Relaxed point defects in La2Ir2O7 (Imma)

Each is one defect in a periodic cell, named by the atoms that it adds and removes. Nearby atoms may have rearranged, and its site needn't be the most stable one. Unless it was free, the lattice is the bulk crystal's, which may come from another functional.

One O vacancy (Ir24La24O83, net moment 0.2 μB), relaxed in r2SCAN:
131
Lattice="0 -10.5155 7.3283 0 0.0007 -14.6556 11.1375 15.7729 -3.6647" pbc="T T T"
La 9.296 13.112 -16.607
O 5.274 6.474 -15.102
Ir 3.716 5.261 -14.642
O 9.626 11.778 -14.305
La 9.292 7.905 -12.921
Ir 9.288 13.096 -12.85
Ir 1.885 2.611 -12.743
O 7.432 6.438 -12.674
O 7.451 9.385 -12.664
O 0 -1.192 -12.642
O 3.736 2.662 -11.911
O 8.969 11.71 -11.474
O 1.586 1.158 -11.439
O 5.873 1.217 -11.432
O 5.893 4.022 -11.447
O 8.991 4.047 -11.448
Ir 0 -0.014 -10.983
Ir 7.432 5.28 -10.998
La 3.717 -0.154 -10.897
O 1.511 -3.994 -10.641
O 5.877 6.483 -10.552
O 1.543 -1.255 -10.523
O 8.938 6.564 -10.548
O 8.945 9.304 -10.427
O 3.728 -2.687 -10.033
O 0 -6.286 -9.293
O 7.423 1.111 -9.308
La 5.583 2.636 -9.297
O 7.45 4.142 -9.309
Ir 1.85 -2.677 -9.186
Ir 5.572 7.864 -9.163
La 1.913 2.605 -9.086
Ir 9.253 7.868 -9.079
O 3.7 1.167 -9.034
O 3.736 4.137 -9.037
O 0 -2.599 -8.365
O 7.402 7.92 -8.247
O 2.168 -4.063 -7.81
O 2.197 -1.297 -7.768
O 5.282 -1.244 -7.769
O 9.551 6.416 -7.775
O 5.264 6.475 -7.768
La 0 -0.149 -7.522
O 9.641 9.136 -7.519
Ir 3.722 0 -7.341
La 7.415 0.075 -7.281
Ir 3.72 5.24 -7.336
La 7.463 10.522 -7.347
La 0 -10.34 -7.159
La 0 -5.384 -7.154
La 7.42 5.103 -7.233
O 2.166 1.209 -6.897
O 5.225 1.249 -6.903
O 5.229 3.983 -6.886
O 9.595 4.002 -6.86
O 2.192 -6.469 -6.762
O 9.683 11.704 -6.813
O 7.41 2.571 -6.37
O 0 -7.913 -6.267
O 3.698 -4.095 -5.647
O 0 -3.844 -5.576
O 3.753 -1.044 -5.624
La 1.839 -2.569 -5.523
La 5.571 -2.613 -5.536
Ir 1.849 2.61 -5.521
Ir 5.53 2.604 -5.491
Ir 9.311 13.138 -5.491
O 0 -0.958 -5.413
O 7.437 6.425 -5.371
La 9.225 7.863 -5.422
O 7.402 9.394 -5.373
O 3.687 2.614 -4.629
O 5.863 1.216 -4.11
O 1.534 1.254 -4.086
O 5.856 4.013 -4.105
O 8.941 3.96 -4.104
O 8.971 11.738 -4.11
O 1.497 -6.637 -3.854
La 3.674 -5.251 -3.683
Ir 7.422 0.003 -3.65
Ir 7.416 5.257 -3.677
Ir 7.418 10.498 -3.673
La 3.705 -0.125 -3.539
Ir 0 -5.402 -3.369
O 8.973 9.253 -3.265
O 1.497 -1.272 -3.24
O 5.897 -1.26 -3.209
O 5.912 6.507 -3.24
O 8.972 6.467 -3.233
O 1.454 -4.069 -3.148
O 3.692 -2.655 -2.737
O 0 -9.282 -2.022
O 7.439 1.162 -1.983
O 7.384 4.214 -1.96
La 5.567 2.644 -1.872
La 9.298 2.688 -1.859
Ir 9.288 7.867 -1.857
Ir 1.827 -2.635 -1.826
Ir 5.607 7.862 -1.827
O 3.705 1.179 -1.682
O 3.686 4.127 -1.672
O 7.451 7.871 -0.965
O 0 -2.684 -0.914
O 2.147 -1.212 -0.457
O 5.245 -1.236 -0.455
O 9.606 9.264 -0.465
O 2.167 -4.035 -0.446
O 9.603 6.511 -0.422
La 0 -5.265 -0.158
Ir 3.706 0.021 -0.006
La 7.433 5.132 0.125
O 2.165 -6.52 0.4
O 5.261 1.225 0.44
O 2.2 1.306 0.444
O 9.641 3.985 0.424
O 5.241 3.997 0.454
O 0 -7.853 0.907
O 7.445 2.603 0.927
O 3.715 -4.148 1.684
La 1.842 -2.662 1.713
La 5.555 -2.622 1.695
O 3.687 -1.116 1.683
O 0 -4.25 1.825
Ir 5.566 2.606 1.829
O 1.532 -6.509 3.2
Ir 0 -5.264 3.607
Ir 0 -10.498 3.673
La 3.723 -5.183 3.711
O 5.908 -1.275 4.106
O 0 -9.411 5.41
La 1.846 -7.868 5.399
